Relaxed structures from a DFT study of the aqueous equilibrium [Ga(H2O)6]³⁺ + C2H4N4 ⇌ [Ga(C2H4N4)(H2O)5]³⁺ + H2O; ligand, in any protonation state: 3-amino-1,2,4-triazole

They can include metastable forms and fragments. Learned potentials proposed many of the starting structures.

A dissolved species (2 C, 1 Ga, 14 H, 4 N and 5 O atoms, charge +3, singlet), relaxed in B3LYP-D4 in a continuum of water:
26
pbc="F F F"
Ga -0.016 -0.494 0.878
C -1.544 0.839 -2.585
N -0.324 1.412 -2.812
C 0.457 1.132 -1.735
N 1.726 1.522 -1.607
N -0.283 0.4 -0.889
N -1.546 0.228 -1.441
H -2.381 0.903 -3.279
H 2.126 2.158 -2.291
H 2.218 1.391 -0.73
O 0.324 -2.284 -0.015
O -0.128 1.266 1.862
O 0.002 -1.467 2.655
O -2.01 -0.78 0.924
O 1.973 -0.419 1.097
H -0.047 1.958 -3.629
H 0.415 -3.046 0.585
H -0.311 -2.55 -0.703
H -0.237 1.219 2.829
H -0.786 1.907 1.538
H 0.822 -1.405 3.177
H -0.736 -1.297 3.268
H -2.316 -0.547 0.005
H -2.304 -1.69 1.11
H 2.376 0.411 1.409
H 2.531 -0.766 0.379

A dissolved species (2 C, 1 Ga, 14 H, 4 N and 5 O atoms, charge +3, singlet), relaxed in B3LYP-D4 in a continuum of water:
26
pbc="F F F"
Ga 0.122 -0.834 0.622
C 0.435 2.259 -2.201
N -0.759 2.602 -1.686
C -1.078 1.695 -0.702
N -2.175 1.697 0.031
N -0.078 0.805 -0.623
N 0.834 1.189 -1.563
H 0.971 2.773 -2.997
H -2.885 2.412 -0.098
H -2.255 0.947 0.738
O -0.767 -2.011 -0.798
O 0.649 -2.454 1.757
O -1.497 -0.541 1.49
O 1.338 0.283 1.845
O 1.861 -1.173 -0.414
H -1.327 3.401 -1.977
H 1.692 0.647 -1.694
H -0.321 -2.841 -1.04
H -1.68 -2.254 -0.563
H -0.105 -2.907 2.174
H 1.184 -3.144 1.326
H -1.379 -0.43 2.445
H 1.643 -0.17 2.651
H 0.96 1.132 2.135
H 2.685 -1.108 0.1
H 1.935 -1.978 -0.958

A dissolved species (2 C, 1 Ga, 14 H, 4 N and 5 O atoms, charge +3, singlet), relaxed in B3LYP-D4 in a continuum of water:
26
pbc="F F F"
Ga 0.571 -0.149 0.606
C -2.215 -0.988 -0.084
N -1.124 -0.215 -0.429
C -1.51 0.446 -1.55
N -0.809 1.345 -2.247
N -2.769 0.06 -1.818
N -3.22 -0.845 -0.898
H -2.222 -1.645 0.781
H 0.198 1.386 -2.108
H -1.18 1.677 -3.133
O 1.681 0.388 -1.002
O 2.293 -0.189 1.678
O 0.356 1.788 1.116
O 0.909 -2.107 0.266
O -0.366 -0.669 2.31
H -3.355 0.363 -2.595
H 2.375 1.059 -0.86
H 2.089 -0.339 -1.506
H 2.235 0.033 2.625
H 3.062 0.29 1.322
H -0.09 2.392 0.494
H 1.156 2.249 1.427
H 0.658 -2.467 -0.604
H 1.807 -2.431 0.457
H -0.042 -1.46 2.775
H -0.487 0.028 2.979

A dissolved species (2 C, 1 Ga, 14 H, 4 N and 5 O atoms, charge +3, singlet), relaxed in B3LYP-D4 in a continuum of water:
26
pbc="F F F"
Ga 0.71 0.647 -0.728
C -0.031 -1.964 0.645
N -1.05 -2.419 1.406
C -1.933 -1.377 1.559
N -3.102 -1.469 2.22
N -1.471 -0.317 0.916
N -0.277 -0.71 0.347
H 0.836 -2.545 0.34
H -3.24 -2.239 2.868
H -3.598 -0.605 2.421
O 2.202 -0.612 -1.171
O 1.601 2.082 -1.815
O 1.799 1.225 0.883
O -0.188 0.054 -2.436
O -0.795 1.925 -0.328
H -1.108 -0.258 -2.368
H 1.32 3.003 -1.664
H -0.543 2.737 0.147
H 2.35 -0.826 -2.109
H 2.213 2.106 0.836
H -1.139 -3.359 1.794
H -0.162 0.686 -3.176
H 2.575 2.083 -1.833
H -1.41 1.416 0.267
H 1.369 1.168 1.755
H 3.073 -0.43 -0.775

A dissolved species with 12 outer waters (2 C, 1 Ga, 38 H, 4 N and 17 O atoms, charge +3, singlet), relaxed in B3LYP-D4 in a continuum of water:
62
pbc="F F F"
Ga -0.588 0.137 0.341
C -3.255 -0.523 -0.92
N -2.166 0.315 -0.932
C -2.402 1.154 -1.961
N -1.638 2.216 -2.329
N -3.575 0.816 -2.511
N -4.125 -0.248 -1.856
H -3.373 -1.33 -0.203
H -0.648 2.113 -2.095
H -1.816 2.587 -3.261
O 0.629 0.892 -1.108
O 0.98 -0.207 1.541
O -0.796 1.951 1.127
O -0.327 -1.733 -0.385
O -1.779 -0.577 1.77
H -4.054 1.264 -3.32
H 1.462 1.353 -0.804
H 0.91 0.201 -1.765
H 1.098 0.353 2.355
H 1.88 -0.356 1.141
H -1.459 2.594 0.74
H 0.036 2.468 1.312
H 0.13 -1.726 -1.265
H 0.216 -2.331 0.205
H -1.7 -1.56 1.949
H -1.647 -0.121 2.655
O 3.41 -2.393 -1.51
H 3.2 -3.3 -1.18
H 4.223 -2.481 -2.031
O -1.541 -3.182 2.247
H -0.616 -3.397 1.999
H -1.612 -3.392 3.191
O 3.426 -0.581 0.52
H 3.478 -1.254 -0.207
H 4.098 -0.833 1.171
O -4.811 2.058 -4.682
H -5.663 2.47 -4.467
H -5.011 1.454 -5.415
O 1.047 -3.334 1.231
H 1.667 -2.765 1.714
H 1.606 -3.941 0.69
O 1.234 1.397 3.669
H 1.43 2.205 3.138
H 1.972 1.282 4.287
O -2.498 3.675 0.051
H -2.263 3.51 -0.886
H -2.247 4.596 0.221
O 1.182 -1.282 -2.562
H 2.043 -1.711 -2.32
H 1.021 -1.46 -3.5
O 2.641 -4.819 -0.453
H 2.173 -5.411 -1.064
H 3.333 -5.368 -0.049
O 2.906 1.962 -0.237
H 3.513 2.367 -0.875
H 3.303 1.095 0.028
O 1.48 3.233 1.692
H 2.109 2.898 1.007
H 1.525 4.201 1.669
O -1.355 0.554 4.126
H -1.944 1.302 4.31
H -0.453 0.943 4.057

A dissolved species with 12 outer waters (2 C, 1 Ga, 38 H, 4 N and 17 O atoms, charge +3, singlet), relaxed in B3LYP-D4 in a continuum of water:
62
pbc="F F F"
Ga -0.309 -0.443 0.104
C -1.434 -3.226 0.642
N -2.49 -3.798 1.263
C -3.163 -2.783 1.886
N -4.252 -2.964 2.662
N -2.547 -1.629 1.658
N -1.454 -1.936 0.871
H -0.699 -3.759 0.044
H -4.771 -3.832 2.57
H -4.79 -2.139 2.911
O 1.113 -1.753 -0.413
O 0.723 1.044 -0.716
O 0.616 -0.173 1.867
O -1.235 -0.682 -1.681
O -1.802 0.827 0.602
H -1.491 0.195 -2.106
H 0.252 1.932 -0.827
H -1.507 1.662 1.075
H 1.165 -1.91 -1.393
H 1.044 0.718 1.998
H -2.746 -4.813 1.262
H -0.669 -1.153 -2.337
H 1.64 1.243 -0.354
H -2.432 0.352 1.183
H 0.013 -0.287 2.659
H 2.034 -1.531 -0.1
O -1.834 1.646 -2.773
H -1.439 2.342 -2.199
H -2.784 1.836 -2.797
O -0.448 3.341 -1.076
H 0.313 3.925 -1.333
H -0.671 3.537 -0.141
O 1.629 0.787 -3.362
H 1.015 1.227 -3.971
H 1.203 0.859 -2.477
O -3.261 -6.452 1.312
H -2.621 -7.06 1.716
H -3.451 -6.837 0.442
O 3.482 2.634 -2.445
H 2.926 1.974 -2.926
H 4.279 2.762 -2.982
O -0.867 3.065 1.643
H 0.054 2.881 1.948
H -1.313 3.534 2.364
O 0.827 -1.828 -3.067
H 1.234 -0.997 -3.409
H 0.954 -2.514 -3.739
O 3.178 1.596 0.066
H 3.521 0.678 0.142
H 3.489 1.962 -0.795
O -1.119 -0.495 3.858
H -1.422 0.356 4.213
H -1.839 -0.796 3.261
O 3.6 -1.128 0.4
H 3.755 -1.359 1.331
H 4.293 -1.596 -0.094
O 1.69 2.266 2.223
H 2.172 2.427 3.048
H 2.364 2.223 1.504
O 1.734 4.723 -1.899
H 2.137 5.287 -1.221
H 2.411 4.033 -2.095
